Relaxed structures: I41md NbAs(001) on Fm-3m NaCl(100)

5 cells of NbAs(001) on 4 of NaCl(100), with [120] along [011]; the film is strained by +1.7% and +1.7% in the plane and −1.4% along its normal. The learned potential PET-MAD placed the film on the substrate, for up to three pairs of terminations. DFT then relaxed up to 6 Å on each side of the interface, with the rest of the substrate held and the rest of the film rigid, and the same atoms of each slab alone.

The interface (20 As, 28 Cl, 28 Na and 20 Nb atoms), relaxed in r2SCAN+rVV10:
96
Lattice="7.8509 0 0 0 7.8509 0 0 0 43.2" pbc="T T F"
Cl 1.966 1.96 7.197
Cl 5.891 1.96 7.197
Cl 1.966 5.886 7.197
Cl 5.891 5.886 7.197
Na 0.003 3.925 7.303
Na 3.929 3.925 7.303
Na 0.003 7.85 7.303
Na 3.929 7.85 7.303
Cl 0.003 -0.001 10.042
Cl 3.928 -0.001 10.042
Na 1.974 1.968 10.011
Na 5.899 1.968 10.011
Cl 0.003 3.925 10.042
Cl 3.928 3.925 10.042
Na 1.974 5.893 10.011
Na 5.899 5.893 10.011
Na 0 0 12.809
Na 3.926 0 12.809
Cl 1.963 1.963 12.809
Cl 5.888 1.963 12.809
Na 0 3.926 12.809
Na 3.926 3.926 12.809
Cl 1.963 5.888 12.809
Cl 5.888 5.888 12.809
Cl 0 0 15.585
Cl 3.926 0 15.585
Na 1.963 1.963 15.585
Na 5.888 1.963 15.585
Cl 0 3.926 15.585
Cl 3.926 3.926 15.585
Na 1.963 5.888 15.585
Na 5.888 5.888 15.585
Na 0 0 18.36
Na 3.926 0 18.36
Cl 1.963 1.963 18.36
Cl 5.888 1.963 18.36
Na 0 3.926 18.36
Na 3.926 3.926 18.36
Cl 1.963 5.888 18.36
Cl 5.888 5.888 18.36
Cl 3.924 0.003 21.108
Na 1.973 1.969 21.135
Na 5.889 1.982 21.148
Cl 7.849 3.929 21.117
Na 1.96 5.876 21.146
Na 5.873 5.887 21.136
Cl 7.848 0.002 21.172
Cl 3.923 3.928 21.164
Na 3.922 0.008 23.806
Na 0.001 3.929 23.844
Na 7.846 0.001 23.93
Cl 2.088 1.912 23.922
Cl 5.752 5.948 23.924
Cl 5.997 2.084 23.959
Na 3.921 3.931 24.009
Cl 1.852 5.782 23.956
Nb 3.125 1.593 26.553
Nb 6.245 3.048 26.631
Nb 1.6 4.845 26.627
Nb 4.72 6.299 26.558
Nb 7.846 0.022 27.144
As 5.378 0.777 27.348
As 0.813 2.484 27.278
As 3.921 3.946 27.307
As 7.034 5.409 27.279
As 2.464 7.115 27.347
Nb 1.57 0.819 29.344
Nb 4.701 2.38 29.333
Nb 7.849 3.946 29.318
Nb 3.148 5.515 29.332
Nb 6.278 7.075 29.345
As 3.924 0.022 30.284
As 7.059 1.605 30.296
As 2.358 3.172 30.278
As 5.49 4.722 30.279
As 0.789 6.288 30.295
Nb 5.494 0.807 32.23
Nb 0.784 2.377 32.23
Nb 3.924 3.947 32.23
Nb 7.065 5.517 32.23
Nb 2.354 7.088 32.23
As 7.85 0.02 33.179
As 3.139 1.59 33.179
As 6.279 3.16 33.179
As 1.569 4.73 33.179
As 4.709 6.301 33.179
Nb 3.923 0.02 35.169
Nb 7.064 1.59 35.169
Nb 2.353 3.16 35.169
Nb 5.494 4.73 35.169
Nb 0.783 6.3 35.169
As 1.566 0.802 36.074
As 4.707 2.373 36.074
As 7.847 3.943 36.074
As 3.137 5.513 36.074
As 6.277 7.083 36.074

The strained slab of I41md NbAs(001) alone (20 As and 20 Nb atoms), relaxed in r2SCAN+rVV10:
40
Lattice="7.8509 0 0 0 7.8509 0 0 0 22.4" pbc="T T F"
Nb 7.844 0.019 6.514
Nb 3.134 1.589 6.514
Nb 6.274 3.159 6.514
Nb 1.563 4.73 6.514
Nb 4.704 6.3 6.514
As 5.489 0.804 6.939
As 0.778 2.375 6.939
As 3.919 3.945 6.939
As 7.059 5.515 6.939
As 2.349 7.085 6.939
Nb 1.573 0.809 9.004
Nb 4.713 2.38 9.004
Nb 0.003 3.95 9.004
Nb 3.143 5.52 9.004
Nb 6.284 7.09 9.004
As 3.927 0.023 9.978
As 7.068 1.594 9.978
As 2.357 3.164 9.978
As 5.497 4.734 9.978
As 0.787 6.304 9.978
Nb 5.497 0.81 11.932
Nb 0.787 2.38 11.932
Nb 3.927 3.95 11.932
Nb 7.068 5.52 11.932
Nb 2.357 7.09 11.932
As 0.002 0.023 12.881
As 3.142 1.593 12.881
As 6.282 3.163 12.881
As 1.572 4.733 12.881
As 4.712 6.303 12.881
Nb 3.927 0.022 14.871
Nb 7.067 1.593 14.871
Nb 2.356 3.163 14.871
Nb 5.497 4.733 14.871
Nb 0.786 6.303 14.871
As 1.569 0.805 15.776
As 4.71 2.375 15.776
As 7.85 3.946 15.776
As 3.14 5.516 15.776
As 6.28 7.086 15.776
